Relaxed structures: amorphous SiO2/HfO2 with an oxide layer of 50% Ac and 50% Nb

Each slab has the added oxide between SiO2 below and HfO2 above. Learned potentials melted, quenched and relaxed it. DFT then relaxed only its middle, for up to 12 steps.

A slab (Ac4Hf24Nb4O112Si24), relaxed in r2SCAN:
168
Lattice="10.5 0 0 0 10.5 0 0 0 30" pbc="T T F"
O 6.755 5.609 5.404
O 3.919 6.022 5.394
O 9.316 6.219 5.412
O 10.026 8.776 5.41
O 8.464 3.611 5.579
O 1.366 6.71 5.577
O 8.96 0.891 5.793
Si 8.218 5.173 5.978
Si 10.4 7.28 5.978
O 2.693 2.35 6.091
O 5.055 3.831 6.145
Si 5.292 5.45 6.078
O 0.951 0.298 6.258
Si 9.948 10.167 6.261
Si 2.692 6.386 6.428
Si 8.991 2.382 6.497
O 4.995 1.237 6.785
Si 4.161 2.634 6.763
O 0.071 2.704 6.77
Si 1.38 1.749 6.856
O 3.12 7.67 7.322
O 5.401 6.365 7.444
O 5.299 9.043 7.397
O 2.547 5.173 7.522
O 8.339 5.241 7.596
O 10.437 7.407 7.609
O 9.418 9.768 7.759
Si 5.199 0.071 7.912
O 8.08 2.36 7.851
Si 4.609 7.704 7.98
O 3.86 3.095 8.285
O 1.715 1.569 8.42
O 6.625 0.3 8.619
Si 9.597 8.398 8.609
Si 3.162 4.442 8.849
O 3.906 0.121 8.89
O 8.208 7.57 8.878
Si 8.342 5.941 9.037
Si 7.544 1.519 9.153
Si 2.603 0.82 9.59
O 1.727 4.374 9.596
O 4.892 7.591 9.568
O 6.904 5.591 9.7
O 4.271 5.134 9.784
O 9.614 5.266 9.853
O 10.273 8.742 9.989
O 8.529 0.668 10.12
O 6.867 2.6 10.169
Si 5.45 6.17 10.166
O 1.96 10.011 10.355
Si 0.491 4.739 10.597
O 2.795 1.905 10.793
Si 0.591 9.597 11.081
O 0.501 3.302 11.445
O 10.452 0.487 11.645
Si 8.823 0.512 11.707
O 0.918 5.875 11.673
O 5.751 6.379 11.742
Si 6.846 2.815 11.792
Si 2.054 2.868 11.903
O 2.878 4.274 12.108
O 8.435 6.927 12.116
O 7.386 4.317 12.204
O 8.005 1.746 12.431
O 5.391 2.462 12.374
Si 7.153 5.929 12.45
O 0.374 8.57 12.355
O 8.468 9.579 12.455
Si 9.283 8.165 12.85
Si 2.01 5.45 12.872
O 2.166 2.23 13.403
O 2.807 6.705 13.397
Nb 4.364 1.388 13.785
O 3.54 10.289 13.839
O 6.872 6.171 14.025
O 1.162 4.737 14.083
O 5.957 0.83 14.422
O 9.572 7.787 14.381
O 10.382 1.393 14.482
Ac 1.782 8.441 14.648
Nb 0.809 2.886 14.924
Nb 5.476 6.569 15.312
Ac 8.096 1.682 15.372
O 3.989 2.133 15.515
O 9.618 3.647 15.479
O 4.412 8.048 15.49
O 4.426 5.105 15.576
Ac 9.409 5.937 16.15
O 2.021 10.011 16.488
O 6.865 9.981 16.525
O 1.551 2.804 16.592
O 6.587 3.255 16.592
O 1.21 6.808 16.59
O 6.703 6.511 16.658
Hf 4.58 3.518 16.802
Ac 4.441 10.18 16.8
O 9.643 10.1 17.059
Nb 8.061 9.801 17.842
O 3.187 4.219 18.142
O 5.098 1.959 18.242
O 8.334 7.896 18.193
Hf 1.165 10.146 18.225
O 7.893 1.343 18.286
O 8.192 4.867 18.37
O 0.167 1.479 18.497
O 5.596 4.812 18.508
O 0.466 4.881 18.522
O 5.605 8.198 18.498
Hf 1.523 6.743 18.563
O 0.287 8.301 18.586
Hf 1.571 3.002 18.75
Hf 6.939 3.116 18.688
O 2.662 1.03 18.812
Hf 6.819 6.54 18.808
O 2.787 8.768 18.771
O 3.098 6.429 19.81
O 8.311 9.957 19.849
Hf 9.402 1.317 20.026
Hf 4.205 1.492 20.037
Hf 4.179 4.748 19.991
Hf 9.5 4.817 20.012
Hf 4.297 8.238 19.971
Hf 9.477 8.218 20.097
O 8.32 3.08 20.19
O 8.258 6.545 20.317
O 2.959 3.122 20.351
O 5.004 10.139 20.388
O 0.301 3.101 20.466
O 5.609 3.057 20.462
O 5.541 6.519 20.495
O 0.334 6.573 20.462
O 0.273 10.111 20.472
O 4.367 1.328 22.145
O 9.617 1.333 22.143
O 4.37 4.829 22.146
O 9.62 4.834 22.145
O 4.372 8.334 22.148
O 9.624 8.326 22.146
O 1.641 1.328 22.339
O 6.891 1.329 22.342
O 1.645 4.829 22.341
O 6.895 4.83 22.34
O 1.65 8.328 22.34
O 6.897 8.327 22.341
Hf 0.527 3.079 22.627
Hf 5.777 3.08 22.629
Hf 0.529 6.579 22.63
Hf 5.781 6.578 22.63
Hf 0.53 10.077 22.626
Hf 5.778 10.077 22.631
Hf 3.113 1.327 23.728
Hf 8.362 1.329 23.727
Hf 3.113 4.826 23.73
Hf 8.364 4.829 23.729
Hf 3.116 8.327 23.731
Hf 8.366 8.328 23.73
O 4.404 3.078 24.098
O 9.655 3.081 24.096
O 4.407 6.576 24.099
O 9.658 6.578 24.101
O 4.407 10.079 24.103
O 9.656 10.081 24.094
O 1.964 3.076 24.156
O 7.214 3.08 24.157
O 1.966 6.579 24.159
O 7.217 6.578 24.159
O 1.965 10.076 24.155
O 7.216 10.077 24.156

A slab (Ac4Hf24Nb4O112Si24), relaxed in r2SCAN:
168
Lattice="10.5 0 0 0 10.5 0 0 0 30" pbc="T T F"
O 10.116 6.56 5.348
O 10.09 9.16 5.279
O 9.346 1.275 5.363
O 9.196 4.045 5.494
O 2.081 8.043 5.588
Si 0.441 7.893 5.86
O 7.469 5.895 6.029
Si 9.087 5.543 6.14
Si 9.2 10.285 6.055
O 4.703 9.292 6.178
O 7.614 9.796 6.151
O 5.853 1.203 6.345
Si 9.341 2.633 6.284
O 4.55 5.86 6.335
Si 3.198 8.731 6.66
Si 6.062 10.117 6.69
O 5.995 3.833 6.806
Si 6.083 5.442 6.802
O 0.166 2.857 7.186
Si 6.465 2.39 7.288
O 8.076 2.392 7.263
O 2.293 9.936 7.255
Si 3.392 6.002 7.536
O 0.282 7.858 7.502
O 10.027 10.475 7.46
O 1.754 5.787 7.603
O 9.614 5.577 7.716
O 3.493 7.612 7.813
O 6.267 6.156 8.245
Si 1.002 10.329 8.154
Si 0.398 6.431 8.312
O 6.15 9.936 8.307
O 3.85 4.76 8.506
O 1.461 1.271 8.736
Si 0.568 2.601 8.728
O 6.029 2.026 8.806
O 1.455 3.782 9.351
O 0.877 9.337 9.411
Si 6.42 0.561 9.475
O 9.716 2.5 9.639
O 7.787 7.713 9.72
Si 2.908 4.363 9.772
Si 6.544 6.624 9.778
O 0.305 6.39 9.907
O 7.886 10.484 10.028
O 3.691 3.289 10.631
O 5.345 7.415 10.575
O 6.869 5.324 10.689
O 2.661 5.7 10.661
Si 8.064 8.987 10.704
O 5.576 0.617 10.815
Si 0.692 9.246 10.993
Si 9.25 2.582 11.157
Si 1.305 6.366 11.234
O 7.721 2.968 11.264
O 9.576 8.899 11.306
O 1.467 7.94 11.578
O 1.158 0.005 11.768
Si 6.942 4.292 11.957
O 7.064 8.775 11.977
Si 5.509 8.098 12.069
Si 3.969 3.182 12.22
Si 5.041 0.416 12.312
O 10.231 2.361 12.303
O 4.506 9.393 12.308
O 3.864 1.539 12.433
O 5.473 3.74 12.422
O 0.763 5.689 12.585
O 2.759 3.76 13.111
O 7.821 4.804 13.166
O 5.369 7.192 13.346
O 5.999 0.663 13.587
Ac 1.568 1.23 13.645
Ac 9.758 7.776 13.865
Nb 1.372 4.698 14.415
O 1.722 7.812 14.632
O 8.057 1.959 14.703
O 10.205 10.285 14.663
O 0.554 3.16 14.77
O 7.88 7.028 14.878
O 3.911 1.782 15.088
O 10.447 5.686 15.113
Nb 6.054 1.621 15.316
O 5.871 3.403 15.457
Ac 8.064 4.75 15.531
Ac 5.881 8.092 15.515
Nb 8.923 0.655 15.708
O 7.648 9.853 15.739
O 2.666 4.668 15.834
O 2.422 10.254 15.903
Nb 1.833 8.447 16.284
Si 3.596 0.807 16.352
O 5.058 0.113 16.476
O 0.076 8.029 16.89
O 7.158 1.627 17.019
O 3.266 7.55 17.021
O 9.997 1.443 17.127
O 6.743 6.601 17.291
Hf 3.281 3.713 17.46
O 3.064 1.712 17.562
O 1.502 3.738 18.502
O 5.203 3.336 18.576
O 8.494 3.74 18.56
O 3.717 5.338 18.584
O 1.752 8.958 18.721
O 8.505 8.951 18.701
Hf 6.927 2.273 18.843
Hf 10.314 2.473 18.766
Hf 10.353 7.899 18.896
Hf 7.029 7.422 18.975
O 5.102 8.292 18.961
Hf 3.211 7.323 19.16
O 1.245 6.498 19.411
O 8.966 6.49 19.428
O 8.742 1.475 19.692
O 6.501 0.526 19.768
O 0.783 1.24 19.887
O 3.591 0.589 20.129
Hf 4.923 4.615 20.241
O 6.579 5.88 20.181
Hf 1.801 4.749 20.313
Hf 8.41 4.774 20.3
Hf 5.034 9.814 20.341
Hf 8.422 10.127 20.32
Hf 1.855 10.23 20.329
O 10.323 3.897 20.644
O 6.817 3.425 20.748
O 10.295 9.031 20.664
O 3.308 3.458 20.807
O 3.448 6.046 20.791
O 3.292 8.632 20.831
O 6.918 8.742 20.844
O 1.574 4.671 22.435
O 5.09 4.668 22.437
O 8.578 4.673 22.438
O 1.579 9.923 22.438
O 5.091 9.918 22.442
O 8.591 9.923 22.44
O 1.58 2.147 22.629
O 5.082 2.142 22.627
O 8.58 2.146 22.631
O 1.585 7.398 22.625
O 5.088 7.395 22.63
O 8.586 7.396 22.635
Hf 3.331 3.261 22.916
Hf 6.831 3.265 22.921
Hf 10.329 3.266 22.919
Hf 3.336 8.514 22.922
Hf 6.838 8.513 22.924
Hf 10.335 8.518 22.922
Hf 1.58 0.681 24.02
Hf 5.083 0.68 24.021
Hf 8.583 0.68 24.021
Hf 1.582 5.931 24.015
Hf 5.085 5.927 24.019
Hf 8.584 5.928 24.023
O 3.332 1.83 24.447
O 10.33 1.832 24.448
O 3.332 4.638 24.381
O 6.833 4.638 24.395
O 10.329 4.639 24.391
O 3.333 7.078 24.447
O 10.338 7.081 24.448
O 3.333 9.889 24.389
O 6.839 9.89 24.393
O 10.336 9.889 24.396
O 6.829 1.831 24.45
O 6.833 7.08 24.452

A slab (Ac4Hf24Nb4O112Si24), relaxed in r2SCAN:
168
Lattice="10.5 0 0 0 10.5 0 0 0 30" pbc="T T F"
O 8.869 8.301 5.346
O 10.175 5.834 5.467
O 0.759 0.532 5.603
O 0.396 3.266 5.649
O 6.502 7.397 5.593
O 6.655 10.052 5.596
O 6.299 2.237 5.732
O 8.28 4 5.747
O 0.887 8.255 5.908
Si 10.03 7.358 6.034
Si 7.415 8.677 5.99
Si 9.808 4.388 6.142
O 5.803 4.938 6.145
Si 6.811 3.659 6.339
Si 0.844 1.93 6.454
Si 6.358 0.833 6.577
Si 0.954 9.727 6.589
Si 6.037 6.415 6.788
O 2.39 1.992 7.017
O 4.859 0.7 7.293
O 2.43 9.941 7.257
O 4.779 7.23 7.43
O 7.738 0.859 7.476
O 9.678 7.114 7.597
O 7.6 8.695 7.633
O 10.159 9.803 7.611
Si 3.263 0.778 7.728
O 10.222 1.77 7.654
O 9.866 4.404 7.756
O 6.827 3.411 7.936
O 7.197 6.24 7.947
Si 9.21 0.554 8.123
Si 8.287 7.394 8.365
O 2.878 5.903 8.498
O 4.265 3.652 8.754
Si 3.914 7.117 8.773
Si 10.422 3.44 8.913
O 1.528 3.628 8.87
O 2.709 8.234 9.008
Si 5.834 3.481 9.198
Si 2.906 4.434 9.194
O 3.204 0.837 9.36
O 9.059 0.391 9.703
O 5.97 2.035 9.895
O 8.502 7.553 9.925
O 9.565 3.019 10.089
O 4.771 7.137 10.113
O 6.306 4.607 10.259
Si 2.005 8.284 10.441
O 0.426 8.573 10.36
O 2.977 4.532 10.806
Si 3.206 0.518 10.956
Si 9.525 8.112 11.05
Si 8.849 0.424 11.323
O 2.873 9.43 11.254
O 2.161 6.968 11.379
Si 6.013 1.656 11.46
O 4.646 0.792 11.681
O 7.354 0.845 11.743
O 2.042 1.336 11.689
Si 6.736 4.523 11.822
O 8.9 9.37 11.789
O 8.353 4.63 11.937
O 0.637 4.846 11.906
Si 2.168 5.393 11.915
O 9.678 6.947 12.132
O 9.964 1.192 12.175
O 6.113 3.051 12.327
Si 9.696 5.354 12.434
Ac 4.608 7.564 12.508
O 6.019 5.546 12.821
Si 0.922 1.255 12.883
O 3.056 5.461 13.234
O 6.292 8.63 13.808
O 1.085 10.338 13.763
O 1.092 2.458 13.904
O 9.72 5.262 14.051
Ac 4.75 4.154 14.623
O 2.925 8.22 14.614
O 5.104 1.859 14.865
Nb 1.653 9.443 15.369
Nb 9.84 6.291 15.603
O 4.888 6.834 15.565
Hf 6.478 8.11 15.56
O 0.883 7.335 15.705
O 8.327 7.344 15.827
O 2.752 0.388 15.866
Ac 0.928 2.152 16.237
O 2.633 5.111 16.199
O 6.577 4.548 16.309
Nb 3.09 6.941 16.276
Hf 4.647 1.133 16.527
O 0.116 9.945 16.493
O 6.168 9.731 16.66
O 9.989 4.937 16.757
O 3.421 2.704 17.143
O 2.592 8.656 17.134
O 6.045 2.169 17.659
Nb 6.83 3.913 17.985
O 3.706 6.517 18.047
O 8.609 3.092 18.143
O 0.967 3.278 18.285
Hf 2.864 4.43 18.297
O 8.308 0.543 18.375
O 1.262 0.655 18.476
Hf 10.002 9.927 18.517
O 4.568 10.462 18.506
O 8.07 5.563 18.625
O 1.201 5.738 18.628
Hf 6.664 9.801 18.709
O 4.971 4.551 18.791
Hf 9.95 4.568 18.861
O 8.504 8.574 18.964
Hf 2.753 9.686 18.997
O 0.832 8.646 19.314
O 6.118 7.965 19.372
Ac 4.781 2.139 19.933
Hf 4.698 6.569 19.939
Hf 8.335 1.865 20.024
O 2.7 3.224 19.992
Hf 1.184 1.956 20.089
O 6.918 3.198 20.055
Hf 7.975 6.923 20.051
O 3.224 8.124 20.11
Hf 1.419 6.961 20.169
O 6.68 0.383 20.448
O 9.997 0.461 20.441
O 9.972 3.136 20.372
O 9.922 6.047 20.472
O 2.759 0.49 20.575
O 2.981 5.652 20.582
O 6.427 5.819 20.687
O 1.209 1.64 22.224
O 4.712 1.635 22.224
O 8.217 1.639 22.228
O 1.212 6.891 22.236
O 4.714 6.886 22.233
O 8.22 6.888 22.232
O 1.216 4.364 22.432
O 4.712 4.359 22.422
O 8.217 4.362 22.427
O 1.216 9.611 22.424
O 4.717 9.609 22.418
O 8.22 9.611 22.422
Hf 2.967 0.226 22.704
Hf 6.468 0.226 22.707
Hf 9.968 0.23 22.71
Hf 2.965 5.477 22.72
Hf 6.465 5.477 22.713
Hf 9.966 5.48 22.721
Hf 1.214 2.888 23.814
Hf 4.713 2.888 23.809
Hf 8.215 2.891 23.814
Hf 1.217 8.144 23.819
Hf 4.718 8.142 23.814
Hf 8.219 8.142 23.815
O 2.962 1.595 24.175
O 6.464 1.595 24.18
O 9.964 1.598 24.185
O 2.966 4.037 24.247
O 6.461 4.037 24.237
O 9.964 4.039 24.246
O 2.967 6.849 24.19
O 6.47 6.846 24.185
O 9.966 6.85 24.194
O 2.97 9.291 24.237
O 6.468 9.289 24.235
O 9.968 9.293 24.242

A slab (Ac4Hf24Nb4O112Si24), relaxed in r2SCAN:
168
Lattice="10.5 0 0 0 10.5 0 0 0 30" pbc="T T F"
O 4.819 0.511 5.305
O 2.461 5.691 5.469
O 5.513 8.206 5.457
O 10.147 10.12 5.545
O 2.208 0.648 5.633
O 5.112 5.533 5.646
O 7.657 6.452 5.61
O 1.726 8.403 5.572
O 7.354 10.024 5.573
O 3.628 3.132 5.659
O 10.402 6.494 5.839
Si 5.764 9.775 5.9
Si 3.611 1.467 5.982
Si 6.106 6.777 6.049
Si 3.704 4.766 6.072
Si 1.471 6.856 6.107
Si 1.202 9.896 6.052
Si 8.765 9.824 6.39
Si 8.962 6.721 6.581
O 8.879 8.307 6.986
O 5.441 9.821 7.508
O 8.666 0.412 7.58
O 3.866 1.414 7.582
O 8.414 3.063 7.727
O 3.632 4.993 7.692
O 1.766 6.825 7.716
O 6.324 6.992 7.654
O 1.096 9.805 7.656
O 8.94 5.704 7.861
Si 5.03 0.634 8.399
O 6.371 1.542 8.449
Si 7.987 1.631 8.376
Si 3.048 6.274 8.537
Si 8.961 4.293 8.657
O 4.09 7.516 8.735
O 0.04 3.918 9.018
Si 5.822 7.183 9.139
Si 0.582 9.964 9.233
O 0.69 1.142 9.356
O 9.523 9.422 9.567
O 5.56 5.7 9.732
O 8.782 1.839 9.821
O 4.637 0.235 9.875
Si 10.388 2.422 9.889
O 8.02 4.591 9.941
O 6.953 8.096 9.858
O 1.61 9.281 10.216
Si 6.502 4.65 10.6
Si 8.401 8.715 10.572
O 5.984 3.19 10.817
O 9.215 7.419 11.175
O 0.116 2.777 11.416
O 7.897 9.696 11.733
Ac 3.223 10.206 11.762
O 6.535 5.511 11.969
Ac 7.283 1.578 12.059
O 0.117 5.653 12.625
Si 9.664 6.965 12.653
O 1.528 0.992 12.797
Si 0.602 2.249 12.916
O 3.922 8.308 13.1
O 5.164 1.151 13.282
Si 7.148 5.346 13.428
O 1.443 3.558 13.513
O 8.289 6.527 13.458
O 7.642 3.832 13.646
O 10.256 8.121 13.615
O 9.671 2.058 13.699
Si 0.642 4.877 13.963
O 7.477 1.065 14.526
O 6.146 5.877 14.565
Si 3.921 8.502 14.676
O 9.961 4.293 14.948
Ac 7.839 8.714 14.857
O 1.229 5.969 15.019
O 5.139 9.597 14.995
Nb 5.538 1.004 15.103
Nb 8.514 2.803 15.227
O 2.441 8.957 15.189
Hf 0.728 8.02 15.481
O 4.265 7.232 15.65
O 3.905 1.677 15.799
O 4.06 4.598 15.755
Si 5.059 5.852 15.774
O 9.371 6.933 15.949
O 6.641 2.885 15.979
O 9.95 9.586 15.994
O 9.314 1.605 16.478
Hf 10.27 5.412 16.73
O 6.321 0.363 16.876
Hf 3.378 3.171 16.894
O 8.607 4.15 16.857
O 6.778 8.075 16.855
Si 9.906 0.247 17.115
O 1.451 3.927 17.21
O 5.919 5.696 17.169
O 1.007 7.196 17.367
O 0.892 0.55 17.668
Hf 6.791 3.882 17.82
O 4.856 3.249 18.237
Nb 6.864 7.215 18.42
O 8.947 10.316 18.387
Hf 6.944 0.469 18.637
O 8.73 7.505 18.805
O 2.675 2.196 18.858
O 7.677 2.369 18.951
O 10.447 5.278 19.068
O 7.491 5.378 19.067
O 2.676 5.592 19.053
O 2.217 9.208 19.13
Hf 1.425 3.893 19.222
Hf 1.476 7.279 19.309
O 6.809 9.065 19.384
Nb 1.472 0.469 19.499
O 5.236 6.932 19.579
O 5.335 0.888 19.805
O 0.261 2.348 19.831
Hf 8.914 9.023 20.316
Ac 4.467 9.161 20.344
Hf 4.18 2.397 20.364
Hf 8.964 5.886 20.41
Hf 8.947 2.158 20.547
Hf 4.077 5.591 20.542
O 0.066 10.356 20.467
O 10.444 7.53 20.553
O 5.248 4.006 20.727
O 7.981 0.402 20.941
O 2.81 0.66 20.93
O 2.624 3.901 20.951
O 2.827 7.298 20.982
O 8.405 3.977 21.052
O 7.833 7.424 21.112
O 3.924 2.183 22.642
O 3.92 5.682 22.641
O 3.926 9.196 22.642
O 9.177 2.184 22.659
O 9.172 5.687 22.659
O 9.181 9.193 22.66
O 1.395 2.183 22.846
O 1.392 5.683 22.842
O 6.647 5.687 22.845
O 1.398 9.185 22.847
O 6.651 2.186 22.852
O 6.652 9.188 22.851
Hf 2.512 0.435 23.128
Hf 7.766 0.437 23.145
Hf 2.508 3.933 23.125
Hf 7.762 3.936 23.141
Hf 2.507 7.434 23.124
Hf 7.762 7.437 23.142
Hf 5.172 2.185 24.232
Hf 10.429 2.181 24.242
Hf 5.17 5.685 24.23
Hf 10.426 5.682 24.241
Hf 5.174 9.188 24.23
Hf 10.431 9.184 24.242
O 3.881 0.44 24.603
O 9.135 0.436 24.621
O 3.877 3.937 24.599
O 9.131 3.935 24.615
O 3.878 7.437 24.593
O 9.132 7.436 24.616
O 1.078 0.433 24.663
O 6.321 0.435 24.664
O 1.074 3.932 24.66
O 6.317 3.938 24.66
O 1.074 7.43 24.657
O 6.317 7.436 24.661

A slab (Ac4Hf24Nb4O112Si24), relaxed in r2SCAN:
168
Lattice="10.5 0 0 0 10.5 0 0 0 30" pbc="T T F"
O 3.666 2.724 5.541
O 3.032 5.545 5.465
O 1.016 7.548 5.499
O 10.329 9.98 5.69
O 8.821 7.913 5.766
O 4.324 0.111 5.926
O 6.169 8.656 5.889
O 1.853 0.997 6.072
O 6.963 6.157 6.129
Si 2.386 6.914 6.146
O 3.54 8.05 6.127
O 9.912 2.078 6.186
Si 3.625 4.202 6.231
Si 10.304 8.427 6.168
Si 3.38 1.358 6.393
Si 7.364 7.682 6.433
Si 0.332 0.782 6.508
Si 4.714 9.126 6.471
O 7.902 3.769 6.618
O 5.187 4.408 6.598
O 10.488 4.592 6.91
Si 6.7 4.818 6.975
Si 9.413 3.357 7.053
O 2.556 3.998 7.454
O 1.871 6.428 7.63
O 10.494 8.426 7.798
Si 1.29 4.928 7.866
O 3.558 1.579 8
O 7.48 7.823 8.033
O 0.295 0.471 8.112
O 4.841 9.188 8.072
O 9.469 2.91 8.614
O 6.757 5.049 8.587
Si 10.331 9.633 8.887
O 4.723 3.605 9.214
Si 3.884 2.168 9.441
O 0.793 4.585 9.387
Si 7.599 8.597 9.446
Si 5.561 4.904 9.643
Si 5.079 9.81 9.568
O 6.679 9.893 9.606
O 4.551 6.176 9.698
O 9.017 9.315 9.703
O 1.076 9.592 9.92
O 4.686 0.821 10.011
Si 10.072 3.64 9.958
O 2.864 2.533 10.578
O 8.891 4.571 10.576
O 7.201 7.549 10.614
O 4.574 8.665 10.619
O 2.328 7.461 10.702
Si 3.914 7.185 10.806
O 6.262 4.683 11.107
O 10.488 2.646 11.174
Si 1.543 8.781 11.211
Si 7.798 4.761 11.739
O 0.203 8.33 11.994
O 4.059 6.339 12.2
Si 7.391 7.591 12.236
O 2.422 9.76 12.16
O 9.898 0.395 12.364
Ac 4.06 3.171 12.5
O 8.106 6.158 12.508
Si 0.032 1.877 12.62
O 8.245 8.904 12.595
O 7.784 3.605 12.843
Si 9.763 9.352 12.817
O 1.606 1.623 13.113
O 6.093 7.689 13.175
Si 2.505 0.244 13.453
O 3.951 0.968 13.621
O 2.598 4.706 13.638
Si 3.305 6.153 13.652
O 9.918 2.634 13.897
O 2.264 7.356 13.882
O 5.692 3.486 14.423
O 10.165 9.192 14.374
Nb 7.699 3.335 14.757
O 4.472 6.179 14.825
O 2.072 9.973 14.802
O 7.532 1.49 15.015
Nb 6.074 7.612 15.138
O 7.06 5.438 15.292
O 0.296 6.234 15.269
Nb 1.178 8.084 15.299
O 7.918 7.886 15.368
Ac 1.036 3.729 15.542
O 5.629 9.298 15.584
Ac 5.04 1.177 15.824
O 9.08 4.186 15.846
O 3.706 3.728 16.032
Hf 8.916 6.273 16.103
Nb 5.259 4.684 16.201
Ac 9.021 10.444 16.26
O 6.509 3.189 16.619
O 2.496 7.987 16.562
O 10.224 8.155 16.737
O 10.455 1.806 16.89
O 5.751 6.865 16.964
O 8.662 6.496 18.067
O 7.999 1.371 18.233
O 4.897 1.572 18.221
O 0.693 4.186 18.154
O 5.136 4.481 18.186
O 4.603 9.45 18.328
O 8.042 9.125 18.406
Hf 9.755 2.748 18.491
O 8.142 3.955 18.539
Hf 2.805 8.348 18.539
O 1.062 9.539 18.48
Hf 6.436 2.771 18.726
Hf 6.128 8.047 18.669
Hf 10.022 7.98 18.841
O 1.39 6.936 18.93
O 4.205 7.06 19.211
Hf 8.06 0.095 19.918
Hf 4.582 0.363 19.879
O 2.811 1.346 19.936
O 9.976 1.292 19.873
Hf 1.021 5.184 19.878
Hf 8.217 5.387 19.931
O 6.557 6.554 19.916
Hf 4.719 5.318 19.966
Hf 1.214 0.26 20.061
O 6.411 1.341 20.254
O 2.886 4.493 20.343
O 9.852 6.526 20.27
O 6.349 4.037 20.434
O 9.893 3.971 20.422
O 2.858 9.307 20.408
O 6.329 9.307 20.36
O 9.789 9.291 20.424
O 1.11 5.224 22.076
O 4.62 5.223 22.072
O 8.116 5.223 22.076
O 1.114 10.476 22.076
O 4.621 10.478 22.071
O 8.124 10.472 22.08
O 1.114 2.699 22.265
O 4.617 2.702 22.265
O 8.115 2.695 22.265
O 8.124 7.948 22.267
O 1.119 7.951 22.267
O 4.622 7.953 22.256
Hf 2.865 3.819 22.558
Hf 6.368 3.82 22.559
Hf 9.864 3.818 22.558
Hf 2.872 9.071 22.554
Hf 6.375 9.071 22.554
Hf 9.871 9.071 22.565
Hf 4.618 6.488 23.649
Hf 1.117 1.235 23.657
Hf 4.619 1.236 23.654
Hf 8.117 1.234 23.66
Hf 1.115 6.485 23.656
Hf 8.117 6.483 23.658
O 2.866 5.199 24.022
O 6.369 5.197 24.028
O 9.866 5.194 24.028
O 2.873 10.447 24.021
O 6.369 10.447 24.023
O 9.872 10.446 24.037
O 2.866 2.388 24.085
O 6.366 2.388 24.089
O 9.865 2.386 24.085
O 2.872 7.638 24.079
O 6.366 7.639 24.079
O 9.868 7.636 24.092
